Relaxed crystal structures

KC4N3 (Pmmn), relaxed in r2SCAN:
{"group": "Pmmn", "origin": 2, "cell": {"a": 8.522, "b": 5.267, "c": 6.506}, "sites": [["K", "2b", 0.25, 0.75, 0.5193], ["C", "2a", 0.25, 0.25, 0.9781], ["C", "2a", 0.25, 0.25, 0.1925], ["N", "2a", 0.25, 0.25, 0.3712], ["C", "4f", 0.3913, 0.25, 0.8681], ["N", "4f", 0.5054, 0.25, 0.77]]}

TlC4N3 (R-3c), relaxed in r2SCAN:
{"group": "R-3c", "cell": {"a": 7.933, "c": 14.601}, "sites": [["Tl", "6b", 0, 0, 0], ["C", "6a", 0, 0, 0.25], ["C", "18e", 0.1764, 0, 0.25], ["N", "18e", 0.3232, 0, 0.25]]}
